Relaxed crystal structures

PtSb (P63/mmc), relaxed in PBE:
{"group": "P6_3/mmc", "cell": {"a": 4.227, "c": 5.551}, "sites": [["Pt", "2a", 0, 0, 0], ["Sb", "2c", "1/3", "2/3", 0.25]]}

ZrSb (P63/mmc), relaxed in PBE:
{"group": "P6_3/mmc", "cell": {"a": 4.142, "c": 6.883}, "sites": [["Zr", "2a", 0, 0, 0], ["Sb", "2c", "1/3", "2/3", 0.25]]}

ZrBi (P63/mmc), relaxed in PBE:
{"group": "P6_3/mmc", "cell": {"a": 4.339, "c": 6.777}, "sites": [["Zr", "2a", 0, 0, 0], ["Bi", "2c", "1/3", "2/3", 0.25]]}

YTe (P63/mmc), relaxed in PBE:
{"group": "P6_3/mmc", "cell": {"a": 4.242, "c": 7.621}, "sites": [["Y", "2a", 0, 0, 0], ["Te", "2c", "1/3", "2/3", 0.25]]}

YIr (P63/mmc), relaxed in PBE:
{"group": "P6_3/mmc", "cell": {"a": 4.475, "c": 5.334}, "sites": [["Ir", "2a", 0, 0, 0], ["Y", "2c", "1/3", "2/3", 0.25]]}

ZrIr (P63/mmc), relaxed in PBE:
{"group": "P6_3/mmc", "cell": {"a": 4.094, "c": 5.55}, "sites": [["Ir", "2a", 0, 0, 0], ["Zr", "2c", "1/3", "2/3", 0.25]]}

ZrPt (P63/mmc), relaxed in PBE:
{"group": "P6_3/mmc", "cell": {"a": 4.175, "c": 5.541}, "sites": [["Pt", "2a", 0, 0, 0], ["Zr", "2c", "1/3", "2/3", 0.25]]}

LuPt (P63/mmc), relaxed in PBE:
{"group": "P6_3/mmc", "cell": {"a": 4.319, "c": 5.624}, "sites": [["Pt", "2a", 0, 0, 0], ["Lu", "2c", "1/3", "2/3", 0.25]]}

YNi (P63/mmc), relaxed in PBE:
{"group": "P6_3/mmc", "cell": {"a": 4.371, "c": 5.081}, "sites": [["Ni", "2a", 0, 0, 0], ["Y", "2c", "1/3", "2/3", 0.25]]}

LuNi (P63/mmc), relaxed in PBE:
{"group": "P6_3/mmc", "cell": {"a": 4.253, "c": 5.05}, "sites": [["Ni", "2a", 0, 0, 0], ["Lu", "2c", "1/3", "2/3", 0.25]]}
